Relaxed point defects in B4AsP3 (P3m1)

Each is one defect in a periodic cell, named by the atoms that it adds and removes. Nearby atoms may have rearranged, and its site needn't be the most stable one. Unless it was free, the lattice is the bulk crystal's, which may come from another functional.

B in place of one P atom (As19B77P56, charge -2), relaxed in r2SCAN+rVV10:
152
Lattice="-3.2301 -5.5948 10.7225 -8.0753 -2.7974 -10.7225 1.6151 -13.9869 0" pbc="T T T"
As -6.457 -14.92 -8.632
As -6.449 -9.329 -8.636
As -8.073 -6.528 -8.632
As -6.458 -3.729 -8.631
B -4.841 -15.85 -7.883
B -6.455 -13.053 -7.886
B -8.073 -10.257 -7.887
B -6.458 -7.463 -7.887
B -8.078 -4.662 -7.885
P -8.074 -15.852 -5.922
P -4.845 -15.853 -5.918
P -6.46 -13.061 -5.922
P -3.228 -13.058 -5.924
P -8.076 -10.261 -5.924
P -4.843 -10.26 -5.929
P -6.462 -7.462 -5.924
P -8.075 -4.661 -5.92
P -4.85 -4.664 -5.921
B -8.078 -17.719 -5.263
B -8.075 -12.127 -5.263
B -4.844 -12.124 -5.263
B -6.458 -9.328 -5.264
B -3.23 -9.328 -5.259
B -8.076 -6.528 -5.262
B -4.845 -6.53 -5.262
B -6.46 -14.922 -5.249
B -3.231 -14.919 -5.248
B -6.46 -3.729 -5.248
P -8.068 -17.714 -3.281
P -4.844 -17.682 -3.259
P -6.429 -14.939 -3.26
P -3.259 -14.937 -3.26
P -8.067 -12.129 -3.28
P -4.844 -12.13 -3.282
P -1.621 -12.127 -3.278
P -9.689 -9.325 -3.282
P -6.458 -9.326 -3.282
P -3.23 -9.326 -3.281
P -8.073 -6.519 -3.279
P -4.846 -6.519 -3.28
P -3.236 -3.726 -3.281
B -6.453 -18.643 -2.619
B -8.066 -15.851 -2.619
B -9.689 -13.058 -2.625
B -6.457 -13.066 -2.621
B -3.233 -13.064 -2.62
B -8.075 -10.262 -2.625
B -4.845 -10.263 -2.624
B -1.616 -10.26 -2.621
B -9.689 -7.459 -2.624
B -6.461 -7.46 -2.624
B -3.233 -7.46 -2.624
B -4.852 -4.656 -2.62
B -1.619 -4.662 -2.626
B -3.239 -1.863 -2.62
B -4.844 -15.852 -2.489
B -4.845 -15.853 -0.65
P -9.686 -18.647 -0.64
P -6.43 -18.615 -0.635
P -8.029 -15.845 -0.635
P -1.663 -15.843 -0.636
P -9.686 -13.061 -0.639
P -6.446 -13.101 -0.637
P -3.248 -13.101 -0.637
P -0.006 -13.059 -0.639
P -8.074 -10.266 -0.639
P -4.847 -10.266 -0.64
P -1.62 -10.266 -0.637
P -9.687 -7.457 -0.638
P -6.462 -7.455 -0.638
P -3.237 -7.456 -0.639
P 0.003 -7.46 -0.639
P -1.623 -4.659 -0.64
P -4.876 -4.628 -0.636
B -4.844 -17.566 -0.056
B -6.327 -14.997 -0.057
B -3.366 -14.998 -0.058
B -9.692 -20.514 0
B -8.066 -17.714 -0.006
B -9.671 -14.931 -0.005
B -0.019 -14.928 -0.004
B -8.059 -12.137 -0.005
B -4.846 -12.133 -0.006
B -1.633 -12.137 -0.004
B -9.69 -9.326 0.001
B -6.459 -9.324 -0.001
B -3.233 -9.324 0
B -0.001 -9.328 0
B -8.073 -6.507 -0.004
B -4.848 -6.506 -0.004
B -1.615 -6.526 -0.001
B -3.238 -3.724 -0.006
B 0.002 -3.734 0
As -4.844 -17.693 2.05
As -6.437 -14.933 2.048
As -3.25 -14.933 2.048
As -6.457 -20.504 2.088
As -8.066 -17.715 2.086
As -0.006 -14.923 2.088
As -8.066 -12.13 2.086
As -4.845 -12.131 2.085
As -1.621 -12.132 2.087
As -6.46 -9.324 2.09
As -3.23 -9.324 2.089
As 0.002 -9.326 2.09
As -4.847 -6.516 2.087
As -1.615 -6.526 2.089
As -3.236 -3.726 2.085
B -6.446 -18.639 2.836
B -8.059 -15.848 2.832
B -1.63 -15.846 2.832
B -6.457 -13.074 2.833
B -3.234 -13.073 2.832
B -0.001 -13.057 2.837
B -8.075 -10.264 2.838
B -4.846 -10.264 2.834
B -1.616 -10.263 2.835
B -6.46 -7.459 2.837
B -3.234 -7.458 2.835
B -4.858 -4.652 2.833
B -1.62 -4.66 2.836
B -4.845 -15.853 2.853
P -3.237 -18.648 4.795
P -4.848 -15.855 4.801
P -1.621 -15.851 4.794
P -6.464 -13.061 4.794
P -3.233 -13.061 4.794
P -4.85 -10.26 4.796
P -1.617 -10.262 4.798
P -6.466 -7.458 4.8
P -3.235 -7.46 4.798
P -1.618 -4.662 4.798
B -4.848 -17.716 5.466
B -1.619 -17.716 5.457
B -3.233 -14.922 5.463
B -4.847 -12.126 5.457
B -1.617 -12.127 5.461
B -6.461 -9.325 5.459
B -3.232 -9.327 5.457
B -4.848 -6.526 5.461
B -1.615 -6.528 5.458
P -1.614 -17.716 7.44
P -3.23 -14.921 7.442
P -4.846 -12.122 7.438
P -1.608 -12.128 7.443
P -3.229 -9.327 7.44
P -4.852 -6.53 7.443
B -3.231 -18.65 8.099
B -1.612 -15.85 8.098
B -3.231 -13.055 8.099
B -3.232 -7.46 8.098
P -3.237 -7.46 10.084
